Relaxed point defects in Y2Cr2C3 (C2/m)

Each is one defect in a periodic cell, named by the atoms that it adds and removes. Nearby atoms may have rearranged, and its site needn't be the most stable one. Unless it was free, the lattice is the bulk crystal's, which may come from another functional.

One C vacancy (C29Cr20Y20), relaxed in r2SCAN:
69
Lattice="-5.6685 8.3909 0.2938 -5.6685 -8.3909 0.2938 -3.959 0 10.3961" pbc="T T T"
C -5.668 -5.075 0.294
C -5.668 -1.679 0.294
C -5.668 1.679 0.294
C -5.668 5.075 0.294
Y -1.589 -1.696 0.982
Y -1.589 1.696 0.982
Y -7.205 -3.361 1.244
Y -7.223 0 1.246
Y -7.205 3.361 1.244
C -3.369 -3.36 1.637
C -3.375 0 1.63
C -3.369 3.36 1.637
Cr -4.468 -5.046 1.886
C -9.058 -1.694 1.931
Cr -4.482 -1.674 1.886
C -9.058 1.694 1.931
Cr -4.482 1.674 1.886
Cr -4.468 5.046 1.886
Cr -10.133 0 2.285
Cr -3.169 0 3.601
C -4.281 -1.679 3.845
C -4.281 1.679 3.845
Cr -8.849 -5.041 3.9
Cr -8.832 -1.705 3.914
Cr -8.832 1.705 3.914
Cr -8.849 5.041 3.9
C -9.94 -3.368 4.149
C -9.94 3.368 4.149
C -9.884 0 4.195
Y -6.108 -3.365 4.53
Y -6.121 0 4.511
Y -6.108 3.365 4.53
Y -11.77 -1.672 4.832
Y -11.77 1.672 4.832
C -1.98 0 5.197
C -7.649 -5.044 5.492
C -7.648 -1.694 5.492
C -7.648 1.694 5.492
C -7.649 5.044 5.492
Y -3.527 -1.672 6.151
Y -3.527 1.672 6.151
Y -9.188 -3.365 6.453
Y -9.176 0 6.472
Y -9.188 3.365 6.453
C -5.357 -3.368 6.834
C -5.413 0 6.788
C -5.357 3.368 6.834
Cr -6.448 -5.041 7.084
C -11.016 -1.679 7.138
Cr -6.465 -1.706 7.069
C -11.016 1.679 7.138
Cr -6.465 1.706 7.069
Cr -6.448 5.041 7.084
Cr -12.129 0 7.383
Cr -5.162 0 8.699
Cr -10.827 -5.046 9.098
Cr -10.814 -1.673 9.097
C -6.238 -1.694 9.053
Cr -10.814 1.673 9.097
C -6.238 1.694 9.053
Cr -10.827 5.046 9.098
C -11.927 -3.36 9.346
C -11.927 3.36 9.346
C -11.92 0 9.354
Y -8.09 -3.361 9.739
Y -8.072 0 9.738
Y -8.09 3.361 9.739
Y -13.707 -1.696 10.002
Y -13.707 1.696 10.002
